Relaxed point defects in Si2CuN3 (Cmc21)

Each is one defect in a periodic cell, named by the atoms that it adds and removes. Nearby atoms may have rearranged, and its site needn't be the most stable one. Unless it was free, the lattice is the bulk crystal's, which may come from another functional.

One N vacancy (Cu16N47Si32, charge -3), loosely relaxed in r2SCAN:
95
Lattice="0 -10.6034 0 -9.2139 -5.3017 0 0 -5.3017 -9.7326" pbc="T T T"
Cu -9.213 -12.588 -9.69
Si -6.16 -12.402 -9.731
Cu -4.58 -9.909 -9.685
Cu -4.641 -15.22 -9.629
Cu -0.001 -12.562 -9.638
N -1.99 -15.226 -8.099
N -7.309 -9.854 -8.051
N -6.433 -17.809 -8.009
N -7.394 -15.15 -8.016
N -6.466 -12.484 -8.007
N -2.753 -12.524 -8.018
N -1.82 -9.876 -8.021
N -2.747 -7.228 -8.029
N -4.586 -9.335 -7.755
N -0.001 -6.681 -7.787
N -9.199 -17.323 -7.702
N -4.634 -14.603 -7.694
Si -7.661 -16.749 -7.304
Si -6.185 -14.063 -7.3
Si -3.054 -14.115 -7.294
Si -1.529 -11.469 -7.307
Si -7.705 -11.38 -7.28
Si -6.133 -8.801 -7.284
Si -3.041 -8.801 -7.323
Si -1.53 -6.108 -7.306
Cu -4.611 -16.582 -7.203
Cu -4.616 -11.281 -7.194
Cu -0.001 -8.622 -7.215
Cu -9.158 -19.355 -6.832
N -7.317 -16.599 -5.596
N -2.706 -14.031 -5.579
N -6.481 -13.947 -5.58
N -7.422 -11.302 -5.577
N -1.861 -11.336 -5.592
N -6.385 -8.723 -5.572
N -2.79 -8.712 -5.585
N -1.846 -6.092 -5.606
N -4.604 -11.88 -5.268
N -0.011 -9.207 -5.267
N -4.608 -6.556 -5.261
Si -1.121 -4.497 -4.982
Si -7.662 -15.039 -4.888
Si -3.043 -12.452 -4.899
Si -6.199 -12.339 -4.894
Si -1.563 -9.763 -4.889
Si -8.135 -9.606 -4.853
Si -6.163 -7.141 -4.891
Si -3.053 -7.1 -4.898
Cu -4.45 -15.184 -4.813
Cu -9.204 -12.45 -4.824
Cu -4.715 -9.872 -4.827
Cu -9.095 -18.094 -4.714
N -7.364 -15.146 -3.154
N -2.767 -12.516 -3.157
N -1.857 -9.856 -3.155
N -2.776 -7.213 -3.155
N -1.831 -4.585 -3.152
N -6.44 -12.496 -3.147
N -7.374 -9.876 -3.104
N -6.432 -7.201 -3.139
N -4.601 -14.631 -2.854
N -9.212 -17.223 -2.821
N -9.21 -12.057 -2.79
N -4.615 -9.34 -2.842
Si -6.145 -14.079 -2.466
Si -1.558 -11.445 -2.462
Si -6.182 -8.817 -2.457
Si -3.072 -8.79 -2.46
Si -7.654 -6.132 -2.452
Si -1.543 -6.143 -2.467
Si -3.022 -3.524 -2.482
Cu -0.036 -3.413 -2.532
Si -7.671 -11.435 -2.448
Cu -4.615 -11.311 -2.377
Cu -4.608 -5.995 -2.366
Cu -0.005 -8.699 -2.333
N -6.448 -13.987 -0.732
N -7.379 -11.354 -0.695
N -1.854 -11.354 -0.741
N -6.439 -8.689 -0.701
N -2.771 -8.694 -0.735
N -1.835 -6.057 -0.713
N -7.361 -6.033 -0.724
N -2.77 -3.405 -0.724
N -0.001 -3.921 -0.467
N -4.608 -11.874 -0.418
N -0.011 -9.233 -0.375
N -4.602 -6.577 -0.41
Si -6.159 -12.411 -0.006
Si -7.672 -9.755 -0.024
Si -1.577 -9.776 -0.022
Si -3.049 -7.119 -0.013
Si -7.657 -4.452 -0.011
Si -1.541 -4.466 -0.03
Si -3.055 -1.818 -0.016

One N vacancy (Cu16N47Si32, charge +1), loosely relaxed in r2SCAN:
95
Lattice="0 -10.6034 0 -9.2139 -5.3017 0 0 -5.3017 -9.7326" pbc="T T T"
Cu -4.597 -15.196 -9.675
Cu -9.212 -12.564 -9.669
Cu -4.617 -9.899 -9.672
Cu -9.212 -17.785 -9.604
N -6.435 -17.806 -8.012
N -7.421 -15.175 -8.014
N -1.813 -15.14 -7.992
N -6.446 -12.511 -8.022
N -2.778 -12.505 -8.013
N -1.792 -9.874 -8.013
N -7.397 -9.838 -7.993
N -2.764 -7.207 -8.022
N -4.626 -14.65 -7.724
N -9.212 -12 -7.728
N -4.585 -9.345 -7.725
N 0.001 -12.146 -7.597
Si -7.674 -16.772 -7.295
Si -6.179 -14.106 -7.32
Si -3.084 -14.094 -7.328
Si -1.539 -11.471 -7.296
Si -7.666 -11.45 -7.332
Si -6.129 -8.79 -7.329
Si -3.032 -8.802 -7.321
Si -1.543 -6.147 -7.331
Cu -4.599 -16.615 -7.244
Cu -4.61 -11.303 -7.227
Cu 0 -8.676 -7.227
Cu -0.006 -14.127 -6.827
N -7.373 -16.64 -5.567
N -6.459 -13.981 -5.585
N -2.805 -13.976 -5.585
N -7.409 -11.32 -5.591
N -1.842 -11.336 -5.569
N -6.407 -8.671 -5.585
N -2.753 -8.678 -5.586
N -1.799 -6.016 -5.589
N -4.629 -11.843 -5.281
N 0.001 -9.158 -5.255
N -4.582 -6.543 -5.293
Si -7.676 -15.047 -4.877
Si -6.173 -12.396 -4.878
Si -3.08 -12.374 -4.875
Si -7.666 -9.706 -4.911
Si -1.536 -9.745 -4.877
Si -6.131 -7.072 -4.875
Si -3.04 -7.093 -4.88
Si -1.545 -4.402 -4.91
Cu -9.209 -18.282 -4.761
Cu -4.614 -15.195 -4.798
Cu -9.211 -12.389 -4.83
Cu -4.597 -9.871 -4.817
N -2.767 -12.505 -3.151
N -7.401 -9.858 -3.164
N -6.441 -7.204 -3.15
N -1.809 -4.557 -3.163
N -7.385 -15.155 -3.141
N -6.442 -12.506 -3.146
N -1.827 -9.854 -3.141
N -2.772 -7.204 -3.148
N -9.212 -17.342 -2.922
N -4.601 -14.634 -2.866
N -4.61 -9.337 -2.869
N 0.001 -6.729 -2.845
Si -1.537 -11.449 -2.463
Si -6.155 -8.793 -2.456
Si -7.673 -6.147 -2.462
Si -3.055 -3.489 -2.454
Cu -0.006 -3.449 -2.514
Si -6.152 -14.099 -2.446
Si -7.674 -11.463 -2.45
Cu -4.636 -11.288 -2.36
Si -3.06 -8.798 -2.447
Cu 0 -8.705 -2.351
Si -1.539 -6.163 -2.449
Cu -4.581 -5.984 -2.363
N -6.431 -14 -0.709
N -7.389 -11.353 -0.713
N -1.807 -11.342 -0.72
N -6.448 -8.699 -0.723
N -2.781 -8.698 -0.71
N -7.405 -6.041 -0.72
N -1.825 -6.05 -0.713
N -2.765 -3.395 -0.722
N 0 -3.898 -0.479
N -9.213 -14.465 -0.384
N -4.6 -11.863 -0.423
N -4.614 -6.562 -0.427
Si -6.149 -12.405 -0.016
Si -7.678 -9.757 -0.027
Si -1.537 -9.742 -0.014
Si -6.165 -7.105 -0.027
Si -3.064 -7.103 -0.017
Si -1.535 -4.455 -0.026
Si -7.675 -4.441 -0.014
Si -3.047 -1.801 -0.028

One N vacancy (Cu16N47Si32, charge -1), loosely relaxed in r2SCAN:
95
Lattice="0 -10.6034 0 -9.2139 -5.3017 0 0 -5.3017 -9.7326" pbc="T T T"
Cu -4.608 -15.237 -9.702
Cu -4.602 -9.927 -9.708
Cu -9.206 -17.807 -9.604
Cu -9.206 -12.567 -9.643
N -6.421 -17.814 -8.018
N -7.43 -15.181 -8.008
N -1.892 -15.139 -8.018
N -6.471 -12.502 -8.015
N -2.796 -12.501 -8.025
N -1.782 -9.871 -8.014
N -7.318 -9.846 -8.014
N -2.743 -7.196 -8.026
N -4.679 -14.648 -7.796
N -4.534 -9.346 -7.796
N 0 -6.631 -7.729
N -0.003 -12.103 -7.612
Si -7.666 -16.784 -7.288
Si -6.206 -14.097 -7.326
Si -3.157 -14.087 -7.341
Si -1.552 -11.474 -7.292
Si -7.662 -11.402 -7.299
Si -6.061 -8.797 -7.336
Si -3.009 -8.79 -7.33
Si -1.553 -6.102 -7.308
Cu -4.62 -16.608 -7.234
Cu -4.605 -11.308 -7.234
Cu -0.002 -8.601 -7.222
Cu -0.124 -13.98 -6.752
N -7.295 -16.628 -5.595
N -6.48 -13.96 -5.592
N -3.089 -13.984 -5.599
N -7.413 -11.271 -5.569
N -1.937 -11.309 -5.605
N -6.15 -8.694 -5.6
N -2.735 -8.649 -5.596
N -1.813 -5.967 -5.581
N -9.213 -14.517 -5.284
N -4.678 -11.767 -5.264
N -4.553 -6.472 -5.266
Si -1.655 -4.256 -4.968
Si -7.665 -15.073 -4.892
Si -6.206 -12.364 -4.882
Si -3.145 -12.37 -4.9
Si -1.55 -9.762 -4.897
Si -7.555 -9.572 -4.904
Si -6.082 -7.084 -4.893
Si -3.017 -7.055 -4.891
Cu -4.676 -15.11 -4.799
Cu -9.211 -12.454 -4.84
Cu -4.547 -9.805 -4.795
Cu -9.184 -7.992 -4.604
N -2.802 -12.509 -3.164
N -1.799 -9.869 -3.151
N -6.407 -7.222 -3.153
N -2.751 -7.211 -3.157
N -1.875 -4.561 -3.161
N -7.403 -15.183 -3.148
N -6.453 -12.535 -3.149
N -7.29 -9.893 -3.117
N -9.213 -17.399 -2.928
N -4.625 -14.662 -2.816
N -9.205 -12.008 -2.846
N -4.564 -9.349 -2.817
Si -7.653 -11.457 -2.451
Si -1.533 -11.482 -2.49
Si -3.019 -8.797 -2.452
Si -7.676 -6.191 -2.484
Si -1.54 -6.135 -2.471
Si -6.176 -14.118 -2.449
Cu -9.211 -13.992 -2.351
Cu -4.59 -11.325 -2.374
Si -6.115 -8.81 -2.428
Cu -4.591 -6.034 -2.376
Cu -0.002 -3.565 -2.408
Si -3.075 -3.5 -2.449
N -6.45 -14.006 -0.716
N -7.391 -11.365 -0.7
N -1.811 -11.346 -0.74
N -6.447 -8.7 -0.702
N -2.751 -8.689 -0.721
N -7.402 -6.054 -0.734
N -1.82 -6.048 -0.719
N -2.75 -3.391 -0.72
N -9.209 -14.488 -0.373
N -4.599 -11.893 -0.43
N -9.207 -9.206 -0.435
N -4.614 -6.586 -0.429
Si -6.151 -12.42 -0.018
Si -7.667 -9.77 -0.014
Si -1.543 -9.751 -0.01
Si -6.17 -7.107 -0.016
Si -3.056 -7.104 -0.028
Si -7.666 -4.458 -0.004
Si -1.538 -4.461 -0.018
Si -3.038 -1.803 -0.027

One N vacancy (Cu16N47Si32, charge -2, atomic moments summing to 0.6 μB), loosely relaxed in r2SCAN:
95
Lattice="0 -10.6034 0 -9.2139 -5.3017 0 0 -5.3017 -9.7326" pbc="T T T"
Si -3.057 -12.434 -9.724
Cu -4.595 -9.918 -9.687
Cu 0.001 -7.282 -9.676
Cu -9.211 -17.854 -9.646
Cu -4.626 -15.205 -9.621
N -7.316 -9.854 -8.053
N -6.428 -17.802 -8.024
N -1.883 -15.202 -8.038
N -7.375 -15.142 -8.027
N -6.448 -12.49 -8.022
N -2.745 -12.532 -7.997
N -1.822 -9.87 -8.012
N -2.759 -7.224 -8.026
N -9.207 -11.978 -7.767
N -4.587 -9.333 -7.761
N -9.194 -17.298 -7.713
N -4.599 -14.614 -7.672
Si -7.645 -16.736 -7.315
Si -6.16 -14.067 -7.305
Si -3.018 -14.123 -7.272
Si -1.528 -11.459 -7.303
Si -7.677 -11.401 -7.306
Si -6.131 -8.792 -7.291
Si -3.047 -8.803 -7.317
Si -1.54 -6.149 -7.31
Cu -4.611 -16.596 -7.218
Cu -9.207 -13.924 -7.213
Cu -4.614 -11.261 -7.181
Cu -9.056 -19.208 -6.861
N -7.303 -16.592 -5.609
N -2.634 -14.039 -5.553
N -6.482 -13.938 -5.59
N -7.435 -11.293 -5.593
N -1.848 -11.341 -5.581
N -6.365 -8.71 -5.578
N -2.782 -8.71 -5.581
N -1.833 -6.084 -5.599
N -4.595 -11.904 -5.272
N -0.01 -9.211 -5.272
N -4.588 -6.545 -5.269
Si -7.658 -15.037 -4.899
Si -3.031 -12.452 -4.883
Si -6.201 -12.334 -4.902
Si -1.559 -9.763 -4.881
Si -8.159 -9.617 -4.941
Si -6.143 -7.128 -4.909
Si -3.046 -7.108 -4.889
Cu -4.451 -15.2 -4.79
Cu -9.208 -12.474 -4.814
Cu -4.721 -9.885 -4.832
Si -1.22 -4.532 -4.83
Cu -9.166 -18.088 -4.739
N -7.376 -15.142 -3.161
N -6.454 -12.48 -3.158
N -7.45 -9.844 -3.156
N -6.438 -7.197 -3.162
N -2.764 -12.526 -3.143
N -1.86 -9.867 -3.146
N -2.786 -7.232 -3.142
N -1.862 -4.611 -3.101
N -9.213 -17.262 -2.853
N -4.616 -14.624 -2.861
N -4.638 -9.355 -2.846
N -0.015 -6.76 -2.797
Si -6.162 -14.069 -2.472
Si -1.554 -11.453 -2.452
Si -7.695 -11.422 -2.47
Si -6.208 -8.813 -2.489
Si -7.656 -6.134 -2.469
Si -3.05 -3.521 -2.453
Cu -0.025 -3.413 -2.528
Cu -4.648 -11.321 -2.385
Si -3.092 -8.813 -2.446
Cu -0.007 -8.728 -2.359
Si -1.561 -6.182 -2.426
Cu -4.614 -5.992 -2.362
N -6.445 -13.981 -0.739
N -1.837 -11.356 -0.723
N -7.383 -11.34 -0.721
N -6.453 -8.69 -0.728
N -2.779 -8.714 -0.712
N -1.837 -6.071 -0.686
N -7.369 -6.034 -0.737
N -2.778 -3.406 -0.711
N -0.011 -3.914 -0.466
N -4.605 -11.859 -0.423
N -0.002 -9.219 -0.39
N -4.601 -6.584 -0.413
Si -6.16 -12.399 -0.023
Si -1.552 -9.772 -0.006
Si -7.675 -9.75 -0.032
Si -6.162 -7.106 -0.02
Si -1.546 -4.468 -0.019
Si -7.652 -4.448 -0.02
Si -3.059 -1.814 -0.018

One N vacancy (Cu16N47Si32, charge -4, atomic moments summing to 0.7 μB), loosely relaxed in r2SCAN:
95
Lattice="0 -10.6034 0 -9.2139 -5.3017 0 0 -5.3017 -9.7326" pbc="T T T"
Cu -4.65 -15.246 -9.669
Cu -4.568 -9.936 -9.696
Cu -0.001 -7.293 -9.67
Cu -0.001 -12.569 -9.628
N -2.011 -15.211 -8.095
N -7.244 -9.873 -8.068
N -6.43 -17.811 -8.023
N -7.407 -15.16 -8.017
N -6.478 -12.496 -8.018
N -2.763 -12.522 -8.025
N -1.802 -9.876 -8.019
N -2.731 -7.218 -8.023
N -4.665 -14.614 -7.767
N -9.211 -11.938 -7.793
N -4.549 -9.332 -7.792
N -9.204 -17.321 -7.691
Si -7.659 -16.764 -7.302
Si -6.196 -14.072 -7.317
Si -3.109 -14.108 -7.302
Si -1.539 -11.476 -7.302
Si -7.687 -11.367 -7.28
Si -6.088 -8.798 -7.297
Si -3.02 -8.793 -7.325
Si -1.529 -6.076 -7.292
Cu -4.622 -16.574 -7.194
Cu -9.213 -13.879 -7.201
Cu -4.606 -11.28 -7.197
Cu -9.186 -19.285 -6.778
N -7.302 -16.607 -5.603
N -6.465 -13.963 -5.59
N -2.912 -14.014 -5.598
N -7.393 -11.337 -5.588
N -1.899 -11.322 -5.6
N -6.24 -8.697 -5.604
N -2.768 -8.681 -5.592
N -1.837 -6.057 -5.602
N -0.004 -9.211 -5.264
N -4.623 -11.824 -5.249
N -4.588 -6.504 -5.241
Si -1.124 -4.379 -4.961
Si -7.653 -15.051 -4.896
Si -6.19 -12.355 -4.897
Si -3.079 -12.446 -4.905
Si -1.565 -9.759 -4.898
Si -8.129 -9.65 -4.884
Si -6.13 -7.139 -4.905
Si -3.036 -7.068 -4.898
Cu -4.469 -15.14 -4.813
Cu -4.705 -9.838 -4.827
Cu 0 -7.088 -4.846
Cu -9.168 -18.154 -4.63
N -7.366 -15.16 -3.161
N -6.448 -12.516 -3.152
N -2.778 -12.52 -3.155
N -1.849 -9.863 -3.163
N -2.764 -7.218 -3.154
N -7.357 -9.9 -3.097
N -6.43 -7.213 -3.148
N -1.858 -4.599 -3.117
N -9.212 -17.229 -2.784
N -4.611 -14.642 -2.821
N -9.212 -12.072 -2.78
N -4.603 -9.345 -2.823
Si -6.155 -14.092 -2.464
Si -1.561 -11.452 -2.46
Si -6.179 -8.831 -2.468
Si -3.06 -8.793 -2.465
Si -7.65 -6.147 -2.455
Si -1.543 -6.145 -2.46
Si -3.031 -3.532 -2.471
Cu -0.019 -3.477 -2.507
Si -7.67 -11.449 -2.449
Cu -4.61 -11.328 -2.389
Cu -4.61 -6.017 -2.379
Cu -0.002 -8.712 -2.322
N -6.464 -13.988 -0.738
N -7.384 -11.36 -0.693
N -1.868 -11.352 -0.739
N -6.449 -8.696 -0.712
N -2.753 -8.689 -0.743
N -1.828 -6.063 -0.701
N -7.346 -6.039 -0.729
N -2.764 -3.399 -0.716
N -0.001 -3.921 -0.456
N -4.608 -11.897 -0.426
N -0.006 -9.247 -0.356
N -4.602 -6.598 -0.42
Si -6.162 -12.419 -0.014
Si -7.672 -9.762 -0.024
Si -1.579 -9.777 -0.014
Si -6.159 -7.114 -0.004
Si -3.046 -7.122 -0.016
Si -7.646 -4.464 -0.004
Si -1.542 -4.467 -0.026
Si -3.054 -1.819 -0.005

One Si vacancy (Cu16N48Si31, charge -4), loosely relaxed in r2SCAN:
95
Lattice="0 -10.6034 0 -9.2139 -5.3017 0 0 -5.3017 -9.7326" pbc="T T T"
Cu -4.597 -15.093 -9.666
Cu -9.154 -12.418 -9.691
Cu -5.081 -9.982 -9.636
Cu -9.05 -18.363 -9.33
N -6.402 -17.787 -8.005
N -7.374 -15.16 -8.007
N -1.864 -15.197 -8.045
N -6.448 -12.518 -7.991
N -2.752 -12.528 -8.048
N -1.849 -9.87 -8.044
N -2.767 -7.22 -8.026
N -7.415 -9.831 -7.778
N -9.189 -17.281 -7.722
N -4.606 -14.64 -7.67
N -4.615 -9.336 -7.702
N 0 -6.747 -7.68
Si -1.536 -11.461 -7.357
Si -7.635 -16.756 -7.316
Si -6.161 -14.089 -7.305
Si -3.04 -14.113 -7.334
Si -7.668 -11.399 -7.328
Cu -4.666 -11.302 -7.263
Si -6.195 -8.817 -7.314
Si -3.07 -8.805 -7.342
Si -1.538 -6.161 -7.336
Cu -9.15 -19.464 -7.245
Cu -4.635 -16.634 -7.25
Cu -9.205 -13.998 -7.224
N -7.356 -16.655 -5.579
N -6.447 -14.014 -5.573
N -2.737 -13.992 -5.605
N -1.851 -11.342 -5.629
N -2.743 -8.689 -5.614
N -1.837 -6.036 -5.596
N -7.408 -11.397 -5.531
N -6.399 -8.689 -5.531
N -9.205 -14.553 -5.26
N -4.61 -11.897 -5.313
N -4.589 -6.576 -5.285
N -9.201 -9.218 -5.243
Si -6.164 -12.424 -4.874
Si -3.053 -12.412 -4.905
Si -7.634 -9.77 -4.887
Si -1.556 -9.771 -4.888
Si -6.137 -7.111 -4.851
Si -3.038 -7.111 -4.897
Si -1.538 -4.458 -4.881
Cu -9.178 -17.882 -4.803
Cu -4.601 -15.231 -4.815
Si -7.647 -15.082 -4.836
Cu -9.154 -12.616 -4.768
Cu -4.653 -9.941 -4.815
N -6.42 -12.492 -3.156
N -2.755 -12.511 -3.181
N -1.936 -9.899 -3.205
N -2.73 -7.226 -3.179
N -1.858 -4.558 -3.165
N -7.307 -15.165 -3.147
N -7.353 -9.838 -3.141
N -6.44 -7.186 -3.14
N -4.586 -14.622 -2.925
N -9.195 -11.872 -2.892
N 0.001 -11.922 -2.924
N -4.62 -9.319 -2.891
Si -1.544 -11.426 -2.463
Si -3.073 -8.8 -2.471
Si -3.06 -3.484 -2.462
Si -6.128 -14.086 -2.391
Si -7.622 -11.423 -2.43
Cu -4.629 -11.298 -2.351
Si -6.153 -8.768 -2.436
Si -7.673 -6.098 -2.358
Si -1.557 -6.132 -2.45
Cu -9.179 -8.532 -2.298
Cu -4.709 -5.91 -2.277
Cu -9.147 -13.583 -2.057
N -6.243 -13.919 -0.754
N -1.944 -5.991 -0.763
N -2.732 -3.344 -0.752
N -7.308 -11.326 -0.724
N -1.859 -11.345 -0.745
N -6.379 -8.77 -0.687
N -2.87 -8.698 -0.732
N -7.462 -6.27 -0.733
N -0.055 -9.318 -0.578
N -4.568 -11.752 -0.363
N -9.207 -9.253 -0.417
N -4.655 -6.58 -0.388
Si -1.541 -9.736 -0.076
Si -6.105 -12.433 -0.045
Si -7.648 -9.781 -0.023
Si -6.234 -7.115 -0.025
Si -3.094 -7.099 -0.046
Si -1.564 -4.444 -0.049
Si -3.051 -1.784 -0.035

One Si vacancy (Cu16N48Si31, charge -3, atomic moments summing to 0.9 μB), loosely relaxed in r2SCAN:
95
Lattice="0 -10.6034 0 -9.2139 -5.3017 0 0 -5.3017 -9.7326" pbc="T T T"
Cu -4.61 -15.095 -9.657
Cu -9.138 -12.463 -9.684
Cu -5.082 -9.986 -9.635
Cu -8.968 -18.142 -9.533
N -6.403 -17.788 -7.997
N -7.388 -15.161 -8
N -1.861 -15.183 -8.023
N -6.452 -12.521 -7.993
N -2.748 -12.529 -8.048
N -1.843 -9.868 -8.04
N -2.768 -7.216 -8.027
N -7.418 -9.828 -7.766
N -9.193 -17.311 -7.709
N -4.615 -14.64 -7.669
N -4.613 -9.336 -7.709
N -0.003 -6.741 -7.685
Cu -9.109 -19.386 -7.431
Si -7.635 -16.755 -7.301
Si -6.169 -14.09 -7.299
Si -3.055 -14.106 -7.325
Si -1.543 -11.457 -7.347
Si -7.671 -11.404 -7.33
Cu -4.682 -11.291 -7.253
Si -6.188 -8.816 -7.309
Si -3.07 -8.803 -7.34
Si -1.539 -6.164 -7.331
Cu -4.632 -16.635 -7.244
Cu -9.212 -13.998 -7.218
N -7.364 -16.652 -5.565
N -6.447 -14.017 -5.564
N -2.736 -13.987 -5.603
N -1.848 -11.337 -5.619
N -2.753 -8.689 -5.607
N -1.826 -6.043 -5.589
N -7.414 -11.404 -5.532
N -6.395 -8.687 -5.529
N -4.612 -11.894 -5.311
N -9.198 -9.212 -5.338
N -4.59 -6.568 -5.28
N -9.208 -14.529 -5.249
Si -6.164 -12.425 -4.871
Si -3.055 -12.408 -4.905
Si -7.641 -9.77 -4.913
Si -1.554 -9.762 -4.885
Si -3.042 -7.109 -4.891
Si -1.524 -4.452 -4.901
Cu -9.174 -17.926 -4.763
Cu -4.611 -15.221 -4.822
Si -7.657 -15.072 -4.83
Cu -9.175 -12.552 -4.793
Cu -4.647 -9.923 -4.829
Si -6.136 -7.108 -4.849
N -2.76 -12.508 -3.18
N -1.904 -9.876 -3.181
N -2.736 -7.225 -3.17
N -1.819 -4.56 -3.171
N -7.353 -15.14 -3.115
N -6.416 -12.492 -3.148
N -7.387 -9.846 -3.149
N -6.442 -7.188 -3.138
N -4.578 -14.63 -2.928
N -0.002 -11.931 -2.914
N -4.628 -9.329 -2.89
N -9.195 -11.979 -2.842
Si -1.547 -11.431 -2.467
Si -3.086 -8.8 -2.465
Si -1.55 -6.144 -2.451
Si -3.047 -3.49 -2.469
Si -6.113 -14.085 -2.384
Si -7.633 -11.437 -2.436
Cu -4.636 -11.307 -2.358
Si -6.167 -8.778 -2.441
Si -7.672 -6.115 -2.356
Cu -9.187 -8.576 -2.339
Cu -4.685 -5.908 -2.275
Cu -9.078 -13.78 -2.068
N -1.921 -6.004 -0.752
N -2.727 -3.343 -0.757
N -6.242 -13.917 -0.747
N -7.355 -11.359 -0.702
N -1.846 -11.335 -0.746
N -6.389 -8.779 -0.69
N -2.863 -8.693 -0.727
N -7.473 -6.264 -0.727
N -4.564 -11.745 -0.369
N -0.059 -9.26 -0.404
N -9.209 -9.247 -0.421
N -4.661 -6.582 -0.392
Si -6.091 -12.432 -0.034
Si -7.657 -9.78 -0.016
Si -1.582 -9.747 -0.044
Si -6.241 -7.117 -0.027
Si -3.102 -7.094 -0.04
Si -1.564 -4.441 -0.047
Si -3.047 -1.783 -0.037

One interstitial N atom (Cu16N49Si32, charge +1), loosely relaxed in r2SCAN:
97
Lattice="0 -10.6034 0 -9.2139 -5.3017 0 0 -5.3017 -9.7326" pbc="T T T"
Si -7.696 -15.056 -9.719
Cu -0.002 -12.557 -9.653
Si -6.172 -12.414 -9.715
Si -3.067 -12.407 -9.724
Cu -4.622 -9.885 -9.652
Si -7.673 -9.767 -9.728
Cu -0.02 -7.248 -9.676
Cu -4.633 -15.267 -9.576
N -6.424 -17.801 -8.013
N -7.399 -15.15 -7.988
N -1.836 -15.168 -8.013
N -6.445 -12.499 -7.977
N -2.786 -12.501 -7.983
N -7.402 -9.857 -7.994
N -1.845 -9.848 -8.003
N -2.824 -7.196 -8.028
N -4.619 -14.63 -7.676
N -0.002 -11.995 -7.711
N -4.622 -9.385 -7.679
N -0.024 -6.706 -7.738
Si -7.669 -16.745 -7.304
Cu -4.623 -16.626 -7.264
Si -6.179 -14.092 -7.27
Si -3.049 -14.115 -7.31
Si -7.7 -11.454 -7.307
Si -1.545 -11.436 -7.311
Si -6.172 -8.795 -7.315
Si -3.075 -8.789 -7.322
Si -1.566 -6.157 -7.324
Cu -9.202 -19.256 -7.22
Cu -4.582 -11.345 -7.25
Cu -0.02 -8.656 -7.209
N -7.41 -16.642 -5.566
N -2.7 -14.051 -5.591
N -7.426 -11.357 -5.585
N -1.852 -11.323 -5.579
N -6.453 -8.663 -5.579
N -2.78 -8.66 -5.585
N -1.813 -6.062 -5.581
N -6.496 -13.992 -5.544
N -4.537 -12.168 -5.421
N -9.188 -9.212 -5.272
N -0.034 -9.198 -5.261
N -4.619 -6.522 -5.29
Si -7.703 -15.054 -4.86
Si -2.928 -12.497 -4.894
Si -7.647 -9.767 -4.865
Si -1.576 -9.742 -4.86
Si -6.176 -7.072 -4.862
Si -3.061 -7.069 -4.868
Si -1.502 -4.492 -4.871
Cu -9.188 -17.866 -4.775
Cu -4.65 -15.184 -4.767
Si -6.194 -12.373 -4.837
Cu -4.577 -9.284 -4.779
Cu -0.01 -7.226 -4.794
N -4.949 -11.089 -4.483
N -2.766 -12.531 -3.156
N -7.411 -15.176 -3.125
N -6.509 -12.567 -3.096
N -7.371 -9.87 -3.128
N -1.871 -9.855 -3.133
N -6.455 -7.206 -3.127
N -2.791 -7.198 -3.131
N -1.832 -4.564 -3.139
N -4.623 -14.652 -2.841
N -0.016 -11.997 -2.843
N -0.023 -6.693 -2.842
N -4.619 -9.314 -2.682
Cu -4.684 -11.419 -2.544
Si -6.181 -14.14 -2.419
Si -7.695 -11.453 -2.419
Si -1.559 -11.444 -2.444
Si -6.181 -8.786 -2.394
Si -3.062 -8.778 -2.394
Si -7.684 -6.154 -2.424
Si -1.565 -6.146 -2.425
Si -3.068 -3.519 -2.444
Cu -0.004 -3.362 -2.355
Cu -0.014 -8.644 -2.349
Cu -4.622 -6.008 -2.33
N -6.437 -14.016 -0.682
N -7.408 -11.347 -0.691
N -1.855 -11.341 -0.72
N -6.486 -8.69 -0.672
N -2.749 -8.681 -0.676
N -7.394 -6.054 -0.691
N -1.849 -6.041 -0.693
N -2.801 -3.397 -0.708
N -4.63 -11.839 -0.527
N -9.213 -14.521 -0.414
N -4.621 -6.567 -0.381
N -0.025 -3.912 -0.411
Si -6.167 -12.403 -0.026
Si -3.086 -12.396 -0.041
Si -1.544 -9.759 -0.006
Si -1.569 -4.45 -0.006
